Relaxed crystal structures

Zr6CoGe2 (P-62m), relaxed in r2SCAN:
{"group": "P-62m", "cell": {"a": 7.562, "c": 3.558}, "sites": [["Zr", "3f", 0.4113, 0, 0], ["Zr", "3g", 0.753, 0, 0.5], ["Co", "1a", 0, 0, 0], ["Ge", "2d", "1/3", "2/3", 0.5]]}

Hf6CoGe2 (P-62m), relaxed in r2SCAN:
{"group": "P-62m", "cell": {"a": 7.527, "c": 3.453}, "sites": [["Hf", "3f", 0.4058, 0, 0], ["Hf", "3g", 0.7525, 0, 0.5], ["Co", "1a", 0, 0, 0], ["Ge", "2d", "1/3", "2/3", 0.5]]}

Hf6BeGe2 (P-62m), relaxed in r2SCAN:
{"group": "P-62m", "cell": {"a": 7.333, "c": 3.646}, "sites": [["Hf", "3f", 0.4053, 0, 0], ["Hf", "3g", 0.757, 0, 0.5], ["Be", "1a", 0, 0, 0], ["Ge", "2d", "1/3", "2/3", 0.5]]}

Ta6BeGe2 (P-62m), relaxed in PBEsol:
{"group": "P-62m", "cell": {"a": 6.902, "c": 3.462}, "sites": [["Ta", "3f", 0.4044, 0, 0], ["Ta", "3g", 0.758, 0, 0.5], ["Be", "1a", 0, 0, 0], ["Ge", "2d", "1/3", "2/3", 0.5]]}

Hf3Ti3BeGe2 (P-62m), relaxed in r2SCAN:
{"group": "P-62m", "cell": {"a": 7.027, "c": 3.623}, "sites": [["Hf", "3f", 0.4024, 0, 0], ["Ti", "3g", 0.7657, 0, 0.5], ["Be", "1a", 0, 0, 0], ["Ge", "2d", "1/3", "2/3", 0.5]]}

Hf3Ti3Ge2B (P-62m), relaxed in r2SCAN:
{"group": "P-62m", "cell": {"a": 6.962, "c": 3.543}, "sites": [["Hf", "3f", 0.3952, 0, 0], ["Ti", "3g", 0.7702, 0, 0.5], ["B", "1a", 0, 0, 0], ["Ge", "2d", "1/3", "2/3", 0.5]]}

Hf3V3BeGe2 (P-62m), relaxed in PBEsol:
{"group": "P-62m", "cell": {"a": 6.671, "c": 3.645}, "sites": [["Hf", "3f", 0.3958, 0, 0], ["V", "3g", 0.7757, 0, 0.5], ["Be", "1a", 0, 0, 0], ["Ge", "2d", "1/3", "2/3", 0.5]]}

Sc3Hf3BeGe2 (P-62m), relaxed in PBEsol:
{"group": "P-62m", "cell": {"a": 7.283, "c": 3.719}, "sites": [["Sc", "3f", 0.408, 0, 0], ["Hf", "3g", 0.7571, 0, 0.5], ["Be", "1a", 0, 0, 0], ["Ge", "2d", "1/3", "2/3", 0.5]]}

Hf6NiGe2 (P-62m), relaxed in r2SCAN:
{"group": "P-62m", "cell": {"a": 7.475, "c": 3.522}, "sites": [["Hf", "3f", 0.4065, 0, 0], ["Hf", "3g", 0.7504, 0, 0.5], ["Ni", "1a", 0, 0, 0], ["Ge", "2d", "1/3", "2/3", 0.5]]}

Zr6BeGe2 (P-62m), relaxed in r2SCAN:
{"group": "P-62m", "cell": {"a": 7.425, "c": 3.711}, "sites": [["Zr", "3f", 0.4101, 0, 0], ["Zr", "3g", 0.7558, 0, 0.5], ["Be", "1a", 0, 0, 0], ["Ge", "2d", "1/3", "2/3", 0.5]]}

Zr6Ge2B (P-62m), relaxed in PBEsol:
{"group": "P-62m", "cell": {"a": 7.309, "c": 3.595}, "sites": [["Zr", "3f", 0.4041, 0, 0], ["Zr", "3g", 0.7608, 0, 0.5], ["B", "1a", 0, 0, 0], ["Ge", "2d", "1/3", "2/3", 0.5]]}

Zr3Ti3BeGe2 (P-62m), relaxed in PBEsol:
{"group": "P-62m", "cell": {"a": 7.011, "c": 3.632}, "sites": [["Zr", "3f", 0.404, 0, 0], ["Ti", "3g", 0.7655, 0, 0.5], ["Be", "1a", 0, 0, 0], ["Ge", "2d", "1/3", "2/3", 0.5]]}

Hf3Zr3BeGe2 (P-62m), relaxed in r2SCAN:
{"group": "P-62m", "cell": {"a": 7.368, "c": 3.697}, "sites": [["Zr", "3f", 0.4066, 0, 0], ["Hf", "3g", 0.7577, 0, 0.5], ["Be", "1a", 0, 0, 0], ["Ge", "2d", "1/3", "2/3", 0.5]]}
